Relaxed point defects in SnCa3S4 (I4132)

Each is one defect in a periodic cell, named by the atoms that it adds and removes. Nearby atoms may have rearranged, and its site needn't be the most stable one. Unless it was free, the lattice is the bulk crystal's, which may come from another functional.

One S vacancy (Ca24S31Sn8, charge +2), loosely relaxed in r2SCAN+rVV10:
63
Lattice="0 0 -11.4441 0 11.4441 0 11.4441 0 0" pbc="T T T"
Ca 1.444 7.182 -10.063
S 10.016 7.174 -10.069
S 4.323 1.418 -10.036
Ca 7.163 1.412 -10.041
S 9.998 1.358 -10.008
Ca 4.289 4.305 -10.03
S 7.108 4.275 -9.978
Sn 9.999 4.304 -10.029
S 1.463 4.351 -9.994
S 4.292 7.149 -10.019
Ca 7.147 7.144 -10.047
S 1.44 9.997 -10.027
Ca 4.322 9.988 -10.048
S 7.156 10.005 -10.026
Ca 9.993 9.983 -10.04
Sn 1.39 1.417 -9.924
Ca 4.409 1.418 -7.212
S 7.154 1.417 -7.169
Ca 9.9 1.37 -7.167
S 4.221 4.262 -7.175
Ca 7.162 4.291 -7.168
Ca 1.421 4.601 -7.167
S 7.156 7.143 -7.223
Ca 4.351 7.172 -7.169
Sn 9.924 7.188 -7.164
S 1.53 7.465 -7.154
S 4.318 10.019 -7.23
Ca 7.153 9.988 -7.176
S 9.991 9.994 -7.166
Sn 1.484 10.107 -7.192
S 10.083 4.151 -7.133
S 4.224 1.457 -4.433
S 7.16 4.225 -4.355
Ca 7.15 1.411 -4.296
S 10.089 1.408 -4.323
S 1.435 4.241 -4.348
Ca 4.289 4.278 -4.308
Ca 10.026 4.272 -4.312
S 4.254 7.099 -4.305
Sn 7.16 7.138 -4.273
S 10.065 7.138 -4.276
Sn 4.306 10 -4.278
S 7.201 10.043 -4.317
Ca 10.022 9.998 -4.282
Ca 1.441 7.182 -4.248
S 1.405 10.042 -4.223
Ca 1.445 1.42 -3.981
Sn 7.151 4.316 -1.453
S 10.058 4.274 -1.492
Ca 10.011 7.142 -1.453
Sn 4.382 1.418 -1.394
S 7.152 1.359 -1.446
Ca 9.96 1.413 -1.413
Ca 1.425 4.339 -1.41
S 4.243 4.312 -1.441
Ca 4.292 7.135 -1.438
S 1.43 7.152 -1.434
S 7.148 7.163 -1.421
Ca 1.423 9.97 -1.399
S 4.294 9.963 -1.411
Ca 7.162 9.98 -1.445
S 10.018 10.007 -1.436
S 1.334 1.438 -1.117

One S vacancy (Ca24S31Sn8, charge -2, atomic moments summing to 1 μB), loosely relaxed in r2SCAN+rVV10:
63
Lattice="0 0 -11.4441 0 11.4441 0 11.4441 0 0" pbc="T T T"
S 4.376 1.42 -10.059
Ca 7.152 1.436 -10.081
S 1.43 4.393 -10.091
S 10.005 7.25 -10.071
S 1.434 9.9 -10.105
S 7.157 10.013 -10.052
S 9.921 1.429 -10.049
Sn 10.161 4.173 -10.038
Ca 4.219 4.252 -10.029
S 7.049 4.299 -10.024
Ca 1.428 7.153 -10.041
S 4.301 7.151 -10.04
Ca 7.15 7.159 -10.048
Ca 4.25 10.042 -10.03
Ca 10.064 10.079 -10.048
Sn 1.428 1.417 -7.823
Sn 1.336 10.093 -7.354
S 7.154 1.438 -7.18
Ca 9.881 1.41 -7.203
Ca 4.421 1.451 -7.244
Ca 1.458 4.335 -7.203
S 4.339 4.323 -7.174
Ca 7.163 4.316 -7.209
S 1.467 6.985 -7.161
Sn 10.064 7.138 -7.225
Ca 4.273 7.169 -7.194
S 7.104 7.161 -7.225
S 4.373 10.03 -7.217
Ca 7.151 10.002 -7.205
S 9.938 10.035 -7.186
S 10.017 4.229 -7.132
S 4.283 1.458 -4.453
Ca 1.436 1.422 -4.352
S 7.168 4.244 -4.386
Sn 4.234 10.05 -4.36
Ca 7.155 1.428 -4.303
S 10.02 1.421 -4.345
S 1.441 4.282 -4.335
Ca 4.291 4.274 -4.329
Ca 10.038 4.273 -4.326
S 4.258 7.095 -4.315
S 10.058 7.14 -4.26
Ca 1.436 7.157 -4.326
Sn 7.155 7.155 -4.319
Ca 10.043 10.013 -4.318
S 7.221 10.056 -4.333
S 1.407 10.02 -4.228
S 1.436 1.441 -1.578
S 7.262 1.405 -1.477
S 4.253 4.346 -1.456
S 10.07 4.285 -1.513
S 1.431 7.153 -1.482
Ca 7.159 10.035 -1.455
S 10.015 10.015 -1.464
Ca 10.088 1.427 -1.429
Ca 1.44 4.267 -1.449
Sn 7.152 4.258 -1.409
Ca 4.273 7.161 -1.443
S 7.149 7.214 -1.421
Ca 10.031 7.156 -1.439
Ca 1.434 10.05 -1.415
S 4.293 9.974 -1.401
Sn 4.16 1.418 -1.346

One S vacancy (Ca24S31Sn8, charge +1, atomic moments summing to 0.4 μB), loosely relaxed in r2SCAN+rVV10:
63
Lattice="0 0 -11.4441 0 11.4441 0 11.4441 0 0" pbc="T T T"
S 10.018 7.186 -10.066
S 4.33 1.42 -10.013
Ca 7.164 1.414 -10.037
S 9.995 1.371 -10.009
Ca 4.286 4.303 -10.025
S 7.106 4.279 -9.978
Sn 10.017 4.301 -10.024
S 1.463 4.352 -10.008
Ca 7.146 7.148 -10.03
Ca 1.442 7.176 -10.034
S 4.291 7.152 -10.018
S 1.441 10.012 -10.015
Ca 4.319 9.995 -10.032
S 7.158 10.006 -10.025
Ca 9.998 9.998 -10.031
Sn 1.413 1.414 -9.844
Ca 4.368 1.419 -7.195
S 7.154 1.421 -7.165
Ca 9.938 1.39 -7.166
S 4.256 4.263 -7.167
Ca 7.157 4.298 -7.165
Ca 1.433 4.441 -7.171
S 7.123 7.148 -7.208
Ca 4.312 7.161 -7.166
Sn 9.986 7.183 -7.158
S 1.489 7.273 -7.152
S 4.321 10.019 -7.216
Ca 7.152 9.991 -7.174
S 9.986 10.019 -7.161
Sn 1.462 10.186 -7.183
S 10.056 4.183 -7.128
S 4.249 1.46 -4.404
S 7.161 4.231 -4.351
Ca 7.153 1.416 -4.289
S 10.054 1.416 -4.324
S 1.435 4.25 -4.338
Ca 4.29 4.281 -4.302
Ca 10.025 4.278 -4.308
S 4.254 7.1 -4.297
Sn 7.153 7.144 -4.286
S 10.063 7.142 -4.268
Ca 1.437 7.164 -4.27
Sn 4.294 10.005 -4.28
S 7.203 10.046 -4.313
Ca 10.024 10.004 -4.283
S 1.403 10.027 -4.227
Ca 1.433 1.418 -4.139
S 10.057 4.281 -1.49
Sn 4.322 1.425 -1.4
S 7.186 1.372 -1.44
Ca 10 1.417 -1.426
Ca 1.427 4.317 -1.424
S 4.244 4.321 -1.437
Sn 7.155 4.304 -1.446
Ca 4.284 7.142 -1.431
Ca 10.019 7.148 -1.447
S 1.43 7.156 -1.43
S 7.148 7.177 -1.406
Ca 1.426 9.999 -1.406
S 4.293 9.966 -1.399
Ca 7.163 9.996 -1.441
S 10.019 10.008 -1.431
S 1.375 1.441 -1.305

One S vacancy (Ca24S31Sn8, charge -1, atomic moments summing to 0.4 μB), relaxed in r2SCAN+rVV10:
63
Lattice="0 0 -11.4441 0 11.4441 0 11.4441 0 0" pbc="T T T"
S 1.427 4.454 -10.091
S 10.008 7.211 -10.064
S 1.449 9.927 -10.085
S 4.324 1.41 -9.958
Ca 7.16 1.43 -10.02
S 9.996 1.399 -9.954
Ca 4.24 4.284 -10.024
S 7.062 4.287 -9.992
Sn 10.104 4.29 -10.037
Ca 1.432 7.182 -10.008
S 4.293 7.151 -10.016
Ca 7.142 7.152 -10.013
Ca 4.293 10.005 -10.016
S 7.166 10.016 -10.023
Ca 10.036 10.029 -10.03
Sn 1.407 1.416 -9.265
Sn 1.383 10.257 -7.321
Ca 4.365 1.43 -7.174
S 7.156 1.432 -7.151
Ca 1.438 4.271 -7.219
S 4.291 4.274 -7.17
Ca 7.147 4.301 -7.177
Sn 10.119 7.147 -7.16
Ca 4.235 7.162 -7.169
S 7.065 7.154 -7.192
S 4.36 10.043 -7.204
Ca 7.161 10.004 -7.169
S 9.979 10.052 -7.17
Ca 9.936 1.406 -7.142
S 10.03 4.206 -7.126
S 1.432 6.963 -7.15
S 4.262 1.46 -4.395
S 7.164 4.238 -4.356
Ca 1.436 1.408 -4.288
Ca 7.157 1.422 -4.275
S 10.042 1.419 -4.316
S 1.437 4.246 -4.345
Ca 4.285 4.279 -4.317
Ca 10.035 4.275 -4.312
Ca 1.435 7.149 -4.329
S 4.251 7.098 -4.297
S 10.064 7.139 -4.257
Sn 7.147 7.157 -4.316
Sn 4.239 10.018 -4.338
Ca 10.047 10.006 -4.298
S 7.226 10.052 -4.309
S 1.413 10.024 -4.224
S 1.446 1.446 -1.544
Ca 1.438 4.291 -1.455
S 10.07 4.29 -1.495
S 1.432 7.162 -1.47
Sn 4.155 1.416 -1.369
S 7.278 1.401 -1.421
Ca 10.091 1.428 -1.402
S 4.25 4.342 -1.446
Sn 7.148 4.269 -1.409
Ca 4.275 7.161 -1.426
S 7.148 7.207 -1.391
Ca 10.031 7.161 -1.436
Ca 1.438 10.036 -1.417
S 4.295 9.979 -1.387
Ca 7.166 10.029 -1.436
S 10.025 10.02 -1.439

One S vacancy (Ca24S31Sn8, charge -3, atomic moments summing to 0.5 μB), loosely relaxed in r2SCAN+rVV10:
63
Lattice="0 0 -11.4441 0 11.4441 0 11.4441 0 0" pbc="T T T"
S 4.397 1.419 -10.089
Ca 7.15 1.433 -10.083
S 9.9 1.434 -10.09
S 1.43 4.386 -10.097
S 10.006 7.265 -10.075
S 1.444 9.918 -10.118
S 7.159 10.01 -10.062
Sn 10.172 4.142 -10.019
Ca 4.211 4.236 -10.022
S 7.043 4.3 -10.033
S 4.301 7.148 -10.048
Ca 1.429 7.161 -10.023
Ca 7.152 7.16 -10.048
Ca 4.242 10.052 -10.022
Ca 10.082 10.094 -10.029
Sn 1.419 1.41 -7.566
Ca 4.4 1.415 -7.258
Sn 1.404 10.167 -7.334
S 7.151 1.443 -7.19
Ca 9.902 1.419 -7.223
Ca 1.431 4.286 -7.206
S 4.347 4.322 -7.179
Ca 7.148 4.308 -7.214
S 1.478 6.934 -7.165
Ca 4.269 7.144 -7.198
S 7.111 7.155 -7.23
Sn 10.078 7.167 -7.238
S 4.418 9.973 -7.21
Ca 7.154 10.009 -7.21
S 9.888 10.029 -7.183
S 9.967 4.275 -7.134
Ca 1.438 1.421 -4.388
S 4.315 1.448 -4.434
S 7.163 4.252 -4.387
Sn 4.243 10.066 -4.376
Ca 7.159 1.431 -4.322
S 9.997 1.429 -4.326
S 1.435 4.296 -4.319
Ca 4.282 4.261 -4.345
Ca 10.036 4.275 -4.336
S 4.261 7.084 -4.315
S 10.059 7.148 -4.257
Ca 1.438 7.16 -4.344
Sn 7.157 7.151 -4.338
Ca 10.049 10.026 -4.338
S 7.22 10.056 -4.328
S 1.412 10.018 -4.214
S 1.426 1.448 -1.591
S 7.25 1.408 -1.487
Ca 1.434 4.266 -1.452
S 4.248 4.347 -1.459
S 10.063 4.291 -1.519
S 1.433 7.157 -1.48
Ca 7.158 10.038 -1.456
S 10.011 10.016 -1.466
Sn 4.167 1.414 -1.353
Ca 10.08 1.43 -1.445
Sn 7.151 4.256 -1.408
Ca 4.272 7.16 -1.446
S 7.151 7.217 -1.423
Ca 10.037 7.161 -1.439
S 4.295 9.97 -1.397
Ca 1.433 10.061 -1.416

One Ca vacancy (Ca23S32Sn8, charge -2), relaxed in r2SCAN+rVV10:
63
Lattice="0 0 -11.4441 0 11.4441 0 11.4441 0 0" pbc="T T T"
Sn 1.432 1.511 -10.092
Sn 10.116 4.293 -10.14
Ca 1.434 7.101 -10.08
S 10.013 7.196 -10.066
S 4.33 1.429 -9.971
Ca 7.153 1.442 -10.029
S 9.975 1.386 -10.014
Ca 4.243 4.291 -10.049
S 7.069 4.289 -9.978
S 4.289 7.147 -10.014
Ca 7.143 7.14 -10.036
S 1.44 9.94 -10.038
Ca 4.29 10.005 -10.041
S 7.157 10.014 -10.018
Ca 10.028 10.014 -10.028
S 1.449 4.303 -9.937
Ca 4.283 1.441 -7.156
S 7.153 1.432 -7.156
S 4.304 4.292 -7.154
Ca 7.149 4.296 -7.165
S 1.466 7.113 -7.158
Ca 4.281 7.141 -7.161
Sn 10.041 7.101 -7.153
S 7.102 7.162 -7.213
Sn 1.431 10.032 -7.176
S 4.338 10.014 -7.222
Ca 7.154 10.021 -7.163
S 9.97 10.081 -7.158
S 1.427 1.453 -7.085
Ca 10.021 1.456 -7.146
Ca 1.426 4.28 -7.138
S 10 4.269 -7.067
S 1.439 4.29 -4.377
Ca 7.162 1.448 -4.281
S 10.015 1.428 -4.289
S 4.292 1.481 -4.337
Ca 4.235 4.294 -4.258
S 7.164 4.264 -4.349
S 4.252 7.113 -4.29
Sn 7.154 7.127 -4.267
S 10.053 7.148 -4.254
S 1.403 10.016 -4.255
Ca 10.031 10.02 -4.284
S 7.209 10.071 -4.304
Ca 1.426 1.493 -4.245
Ca 10.087 4.284 -4.235
Ca 1.43 7.083 -4.225
Sn 4.269 10.01 -4.246
S 1.42 1.352 -1.447
S 7.242 1.393 -1.432
Ca 10.068 1.462 -1.432
Sn 4.19 1.552 -1.436
S 4.28 4.297 -1.43
Sn 7.151 4.276 -1.418
S 10.028 4.287 -1.439
Ca 4.227 7.092 -1.425
Ca 10.078 7.118 -1.436
S 1.431 7.237 -1.432
S 7.148 7.208 -1.407
S 4.304 9.925 -1.411
Ca 1.433 9.997 -1.421
Ca 7.157 10.024 -1.438
S 10.002 10.013 -1.434

One Sn vacancy (Ca24S32Sn7, charge -2), relaxed in r2SCAN+rVV10:
63
Lattice="0 0 -11.4441 0 11.4441 0 11.4441 0 0" pbc="T T T"
S 4.361 1.428 -10.016
Ca 7.153 1.433 -10.023
S 9.945 1.437 -10.007
Sn 10.15 4.161 -10.017
Ca 4.222 4.256 -10.016
S 7.047 4.295 -9.997
S 1.428 4.359 -10.027
Ca 1.426 7.149 -10.013
S 4.293 7.157 -10.012
Ca 7.147 7.155 -10.019
S 10.007 7.263 -10.035
S 1.439 9.943 -10.015
Ca 4.262 10.049 -10.02
S 7.154 10.009 -10.02
Ca 10.052 10.086 -10.019
Sn 1.431 10.155 -7.291
Ca 4.252 1.43 -7.221
S 7.149 1.44 -7.155
Ca 10.042 1.428 -7.185
Ca 1.432 4.229 -7.198
S 4.288 4.286 -7.159
Ca 7.145 4.288 -7.183
S 1.448 7.05 -7.15
Ca 4.262 7.144 -7.165
S 7.084 7.166 -7.198
Sn 10.061 7.152 -7.201
S 4.338 10.016 -7.209
Ca 7.153 10.037 -7.173
S 9.966 10.063 -7.162
S 1.421 1.435 -7.088
S 10.017 4.239 -7.11
S 4.298 1.454 -4.399
S 7.16 4.25 -4.362
Ca 1.435 1.422 -4.296
Ca 7.157 1.43 -4.3
S 10.011 1.432 -4.292
S 1.434 4.291 -4.298
Ca 4.283 4.267 -4.302
Ca 10.03 4.28 -4.296
Ca 1.429 7.147 -4.293
S 4.25 7.089 -4.287
Sn 7.153 7.151 -4.296
Ca 10.043 10.027 -4.29
Sn 4.244 10.064 -4.295
S 7.22 10.053 -4.302
S 10.054 7.15 -4.227
S 1.413 10.005 -4.187
S 1.432 1.447 -1.505
S 10.063 4.285 -1.483
S 7.259 1.416 -1.442
Ca 10.082 1.426 -1.391
Ca 1.429 4.267 -1.403
S 4.239 4.338 -1.431
Sn 7.153 4.252 -1.39
S 1.427 7.161 -1.438
Ca 4.275 7.152 -1.416
S 7.145 7.225 -1.394
Ca 10.022 7.156 -1.406
S 4.287 9.965 -1.386
Ca 7.16 10.046 -1.425
S 10.017 10.013 -1.432
Ca 1.429 10.06 -1.366
Sn 4.155 1.428 -1.298

One Sn vacancy (Ca24S32Sn7, charge -1, atomic moments summing to 0.7 μB), relaxed in r2SCAN+rVV10:
63
Lattice="0 0 -11.4441 0 11.4441 0 11.4441 0 0" pbc="T T T"
S 4.352 1.42 -10.056
Ca 7.152 1.44 -10.019
S 9.952 1.465 -10.01
Sn 10.143 4.161 -10.014
Ca 4.219 4.251 -10.014
S 7.063 4.304 -10.005
S 1.393 4.358 -10.031
S 4.291 7.145 -10.021
Ca 1.425 7.159 -10.009
Ca 7.144 7.163 -10.015
S 10.005 7.24 -10.035
S 1.439 9.957 -9.985
Ca 4.265 10.038 -10.015
S 7.158 10.018 -10.02
Ca 10.052 10.084 -10.015
Sn 1.431 10.144 -7.29
Ca 4.252 1.434 -7.229
S 7.145 1.429 -7.153
Ca 10.038 1.434 -7.183
Ca 1.43 4.219 -7.197
S 4.282 4.286 -7.163
Ca 7.142 4.282 -7.183
Ca 4.266 7.146 -7.169
S 7.096 7.161 -7.192
Sn 10.062 7.156 -7.206
S 4.315 10.021 -7.199
Ca 7.152 10.03 -7.175
S 9.99 10.062 -7.158
S 1.42 1.396 -7.093
S 10.017 4.25 -7.132
S 1.445 7.062 -7.145
S 4.3 1.446 -4.384
S 7.16 4.255 -4.351
Ca 1.436 1.429 -4.294
Ca 7.161 1.433 -4.3
S 10.014 1.431 -4.292
S 1.429 4.296 -4.304
Ca 4.28 4.268 -4.302
Ca 10.03 4.275 -4.295
Ca 1.43 7.149 -4.286
S 4.253 7.098 -4.29
Sn 7.153 7.157 -4.293
Ca 10.037 10.024 -4.282
Sn 4.243 10.06 -4.293
S 7.207 10.054 -4.306
S 10.052 7.145 -4.241
S 1.416 10.009 -4.207
S 1.468 1.441 -1.495
S 10.058 4.29 -1.456
S 7.241 1.416 -1.44
Ca 10.087 1.432 -1.396
Sn 7.153 4.246 -1.389
Ca 1.431 4.267 -1.413
S 4.248 4.317 -1.427
S 1.431 7.158 -1.432
Ca 4.275 7.156 -1.421
S 7.144 7.207 -1.393
Ca 10.024 7.167 -1.412
S 4.287 9.995 -1.387
Ca 7.164 10.037 -1.428
S 10.023 10.027 -1.422
Ca 1.429 10.052 -1.362
Sn 4.161 1.434 -1.307

One interstitial S atom (Ca24S33Sn8, charge -2), loosely relaxed in r2SCAN+rVV10:
65
Lattice="0 0 -11.4441 0 11.4441 0 11.4441 0 0" pbc="T T T"
Sn 1.291 1.284 -10.156
S 10.018 7.275 -10.078
S 4.389 1.427 -9.991
Ca 7.141 1.457 -10.007
Ca 4.254 4.269 -10.009
S 7.068 4.319 -9.958
S 1.453 4.386 -10.018
Ca 1.442 7.138 -9.987
S 4.329 7.119 -9.996
Ca 7.161 7.154 -10.01
Ca 4.37 10.008 -9.986
S 7.143 10.019 -10.016
Sn 10.012 4.288 -9.939
Ca 9.905 9.999 -9.926
S 9.812 1.71 -9.737
S 1.705 9.812 -9.736
Ca 4.271 1.435 -7.191
Ca 1.44 4.253 -7.176
S 4.298 4.294 -7.15
Ca 7.147 4.289 -7.15
Ca 4.297 7.143 -7.158
S 7.115 7.162 -7.18
Sn 10.042 7.153 -7.162
Sn 1.508 10.011 -7.155
Ca 7.149 10.045 -7.17
S 9.945 10.088 -7.151
S 7.119 1.45 -7.119
S 1.428 1.451 -7.061
Ca 10.008 1.458 -7.075
S 10.016 4.299 -7.089
S 1.489 7.067 -7.125
S 4.36 10.011 -7.146
S 4.323 1.487 -4.377
Ca 9.991 9.974 -4.356
S 7.112 10.07 -4.368
Ca 1.461 1.437 -4.31
Ca 7.158 1.435 -4.287
S 10.023 1.431 -4.303
S 1.451 4.323 -4.326
Ca 4.29 4.296 -4.3
S 7.164 4.265 -4.333
Ca 10.047 4.277 -4.3
S 4.269 7.112 -4.284
S 10.072 7.078 -4.335
Ca 1.438 7.156 -4.29
Sn 7.169 7.163 -4.279
Sn 4.288 10.04 -4.289
S 1.369 10.013 -4.171
S 9.675 9.67 -1.774
S 1.713 1.707 -1.637
Ca 9.998 1.513 -1.543
S 10.091 4.291 -1.504
Ca 9.979 7.086 -1.456
Ca 7.091 9.99 -1.471
S 7.278 1.367 -1.431
Sn 4.292 1.502 -1.437
Sn 7.156 4.284 -1.405
Ca 1.461 4.372 -1.437
S 4.301 4.356 -1.433
S 1.432 7.145 -1.426
Ca 4.277 7.145 -1.401
S 7.081 7.112 -1.376
Ca 1.515 9.905 -1.448
S 4.294 9.942 -1.357
S 11.309 11.311 -0.136

One interstitial S atom (Ca24S33Sn8, charge -1, atomic moments summing to 0.6 μB), relaxed in r2SCAN+rVV10:
65
Lattice="0 0 -11.4441 0 11.4441 0 11.4441 0 0" pbc="T T T"
Sn 1.288 1.284 -10.158
S 10.024 7.269 -10.054
S 4.292 1.414 -9.994
Ca 7.108 1.448 -10.001
S 1.453 4.287 -10.034
Ca 4.258 4.266 -10.005
S 7.069 4.305 -9.959
Ca 1.446 7.103 -9.994
S 4.32 7.113 -10.002
Ca 7.162 7.153 -10.002
Ca 4.363 9.991 -9.976
S 7.155 10.023 -9.99
Sn 9.993 4.279 -9.934
S 9.825 1.66 -9.784
S 1.661 9.822 -9.79
Ca 9.924 9.992 -9.82
Ca 4.268 1.437 -7.19
S 1.415 1.45 -7.155
Ca 1.442 4.256 -7.181
S 4.293 4.289 -7.153
Ca 4.303 7.131 -7.156
S 7.119 7.162 -7.177
Sn 1.512 9.992 -7.17
S 7.114 1.445 -7.126
Ca 9.992 1.468 -7.084
Ca 7.134 4.291 -7.146
S 10.007 4.298 -7.096
S 1.49 7.067 -7.138
Sn 10.032 7.154 -7.143
S 4.351 10.003 -7.146
Ca 7.145 10.039 -7.138
S 9.945 10.1 -7.104
S 4.309 1.487 -4.378
Ca 10.023 10.017 -4.356
Ca 1.452 1.443 -4.34
Ca 7.158 1.442 -4.284
S 10.027 1.457 -4.293
S 1.447 4.317 -4.334
Ca 4.292 4.3 -4.311
S 7.164 4.267 -4.33
Ca 10.041 4.309 -4.303
S 4.27 7.116 -4.285
S 10.073 7.125 -4.292
Ca 1.445 7.159 -4.29
Sn 7.171 7.167 -4.276
Sn 4.306 10.031 -4.287
S 7.157 10.07 -4.321
S 1.395 10.021 -4.176
S 9.727 9.721 -1.722
S 1.659 1.66 -1.622
Sn 4.279 1.507 -1.456
Ca 9.993 1.623 -1.524
S 10.102 4.34 -1.503
Ca 1.471 4.362 -1.456
Ca 1.622 9.923 -1.453
S 7.271 1.39 -1.423
S 4.301 4.349 -1.439
Sn 7.157 4.304 -1.416
Ca 4.31 7.141 -1.408
Ca 10.019 7.087 -1.425
S 1.459 7.154 -1.421
S 7.127 7.154 -1.374
Ca 7.092 10.019 -1.431
S 4.341 9.942 -1.345
S 11.13 11.132 -0.313

One interstitial Ca atom (Ca25S32Sn8, charge +2), loosely relaxed in r2SCAN+rVV10:
65
Lattice="0 0 -11.4441 0 11.4441 0 11.4441 0 0" pbc="T T T"
Sn 1.751 1.78 -10.359
S 1.426 9.774 -10.245
Ca 9.772 9.826 -10.199
S 1.582 4.305 -10.086
S 9.972 7.08 -10.102
Ca 4.225 9.977 -10.053
S 9.861 1.291 -9.968
Ca 7.113 1.409 -9.998
S 4.302 1.477 -9.98
Ca 4.381 4.347 -10.013
S 7.175 4.279 -9.951
Sn 9.932 4.271 -10.033
Ca 1.427 7.094 -10.045
S 4.29 7.144 -10.009
Ca 7.113 7.13 -10.043
S 7.038 9.991 -10.04
Ca 0.352 11.441 -8.586
S 4.291 4.297 -7.157
Ca 4.383 7.096 -7.155
S 7.177 7.168 -7.216
S 4.302 9.961 -7.189
Ca 7.111 10.038 -7.173
S 9.859 10.151 -7.201
Ca 4.225 1.461 -7.118
S 7.04 1.453 -7.132
Ca 7.117 4.313 -7.127
Ca 1.426 4.351 -7.125
S 9.972 4.36 -7.07
S 1.585 7.138 -7.088
Sn 9.928 7.17 -7.131
Ca 9.776 1.613 -6.972
S 1.418 1.669 -6.925
Sn 1.747 9.665 -6.821
Ca 7.128 1.447 -4.271
S 4.289 1.489 -4.296
S 1.425 4.299 -4.289
Ca 4.285 4.311 -4.296
S 7.151 4.27 -4.307
Ca 10.012 4.309 -4.252
S 4.271 7.132 -4.279
Sn 7.154 7.132 -4.266
S 10.054 7.156 -4.289
S 1.394 9.951 -4.284
Ca 9.979 10.024 -4.341
S 7.166 10.068 -4.306
S 9.988 1.441 -4.22
Ca 1.41 1.466 -4.239
Ca 1.436 7.083 -4.226
Sn 4.414 9.98 -4.183
Sn 4.406 1.458 -1.543
Sn 7.153 4.313 -1.462
Ca 1.438 4.356 -1.503
Ca 10.003 7.128 -1.475
Ca 1.412 9.979 -1.485
Ca 7.126 9.989 -1.461
S 9.988 9.998 -1.506
S 7.167 1.368 -1.426
Ca 9.984 1.417 -1.387
S 1.397 1.493 -1.442
S 4.271 4.313 -1.439
S 10.057 4.28 -1.438
S 1.42 7.143 -1.438
Ca 4.28 7.132 -1.423
S 7.138 7.17 -1.419
S 4.289 9.954 -1.429

One interstitial Ca atom (Ca25S32Sn8, charge +1, atomic moments summing to 0.5 μB), loosely relaxed in r2SCAN+rVV10:
65
Lattice="0 0 -11.4441 0 11.4441 0 11.4441 0 0" pbc="T T T"
Sn 1.699 1.737 -10.311
S 1.437 9.751 -10.255
Ca 9.818 9.845 -10.177
S 1.562 4.278 -10.087
Ca 1.424 7.078 -10.06
S 9.968 7.079 -10.108
Ca 4.252 9.991 -10.111
S 7.082 9.989 -10.081
Ca 7.148 1.397 -9.989
S 4.321 1.49 -10.012
Ca 4.369 4.343 -10.018
S 7.171 4.275 -9.958
Sn 9.941 4.278 -10.012
S 4.285 7.142 -10.035
Ca 7.109 7.136 -10.038
S 9.948 1.254 -9.918
Ca 0.498 11.28 -8.414
S 4.478 10.067 -7.382
S 4.29 4.317 -7.165
S 1.46 7.031 -7.205
Ca 4.322 7.155 -7.163
S 7.134 7.17 -7.214
Ca 7.149 10.043 -7.201
S 9.863 10.127 -7.18
Ca 4.245 1.461 -7.145
S 7.077 1.479 -7.135
Ca 1.423 4.338 -7.127
Ca 7.111 4.327 -7.133
S 9.964 4.351 -7.077
Sn 9.975 7.181 -7.148
Ca 9.819 1.602 -6.993
S 1.43 1.693 -6.893
Sn 2.003 9.555 -6.574
S 4.277 1.49 -4.309
Ca 7.112 1.451 -4.281
S 1.415 4.331 -4.281
Ca 4.27 4.305 -4.309
S 7.14 4.275 -4.312
Ca 10.006 4.319 -4.259
S 4.282 7.108 -4.278
Sn 7.148 7.134 -4.299
Ca 1.44 7.158 -4.274
S 10.046 7.164 -4.292
Sn 4.327 9.938 -4.27
Ca 9.932 10.043 -4.317
S 7.11 10.071 -4.317
Ca 1.383 1.474 -4.215
S 9.954 1.468 -4.219
S 1.209 10.083 -4.094
Sn 4.393 1.452 -1.542
Sn 7.145 4.324 -1.467
Ca 1.426 4.361 -1.5
S 1.415 7.141 -1.459
Ca 10.003 7.135 -1.479
S 4.283 9.947 -1.493
Ca 7.115 9.988 -1.473
S 9.945 9.997 -1.477
S 7.163 1.371 -1.42
Ca 9.976 1.412 -1.377
S 1.376 1.508 -1.405
S 4.258 4.311 -1.447
S 10.042 4.283 -1.441
Ca 4.272 7.127 -1.438
S 7.133 7.164 -1.419
Ca 1.383 9.989 -1.449

One interstitial Sn atom (Ca24S32Sn9, charge +4), loosely relaxed in r2SCAN+rVV10:
65
Lattice="0 0 -11.4441 0 11.4441 0 11.4441 0 0" pbc="T T T"
Sn 1.815 1.758 -10.35
S 1.308 9.771 -10.236
Ca 9.776 9.775 -10.213
S 1.554 4.214 -10.052
Sn 9.893 4.316 -10.063
Ca 1.411 7.039 -10.054
S 9.969 7.013 -10.108
Ca 7.094 7.119 -10.05
Ca 4.249 9.958 -10.075
S 4.286 1.449 -9.953
Ca 7.152 1.395 -9.977
Ca 4.382 4.346 -10.014
S 4.251 7.145 -10.011
S 7.045 9.992 -10.039
S 10.036 1.191 -9.86
S 7.163 4.266 -9.948
Sn 0.518 11.436 -8.578
S 10.025 10.257 -7.302
S 4.252 4.296 -7.156
Ca 4.388 7.094 -7.155
S 7.169 7.187 -7.225
S 4.288 9.99 -7.214
Ca 7.151 10.053 -7.198
Ca 4.245 1.483 -7.095
S 7.041 1.456 -7.136
Ca 7.098 4.327 -7.123
Ca 1.411 4.405 -7.119
S 9.97 4.425 -7.068
Sn 9.893 7.122 -7.106
S 1.565 7.229 -7.119
Ca 9.773 1.664 -6.956
S 1.29 1.672 -6.931
Sn 1.821 9.682 -6.822
S 1.389 9.987 -4.374
S 4.271 1.493 -4.289
Ca 7.135 1.456 -4.262
S 1.419 4.286 -4.302
Ca 4.287 4.322 -4.285
S 7.147 4.271 -4.31
S 4.259 7.145 -4.29
Sn 7.143 7.119 -4.257
S 10.056 7.163 -4.302
Ca 9.98 10.033 -4.343
S 7.182 10.074 -4.343
S 10.001 1.444 -4.205
Ca 1.399 1.475 -4.189
Ca 9.998 4.319 -4.239
Ca 1.433 7.081 -4.223
Sn 4.451 9.968 -4.169
Sn 4.441 1.471 -1.549
Sn 7.141 4.326 -1.473
Ca 1.432 4.356 -1.503
Ca 9.991 7.117 -1.492
Ca 1.398 9.965 -1.533
Ca 7.132 9.985 -1.471
S 10 9.994 -1.519
S 7.182 1.364 -1.395
Ca 9.981 1.408 -1.385
S 1.387 1.455 -1.351
S 4.255 4.3 -1.429
S 10.057 4.272 -1.428
Ca 4.28 7.121 -1.435
S 1.414 7.153 -1.425
S 7.133 7.171 -1.42
S 4.268 9.949 -1.436
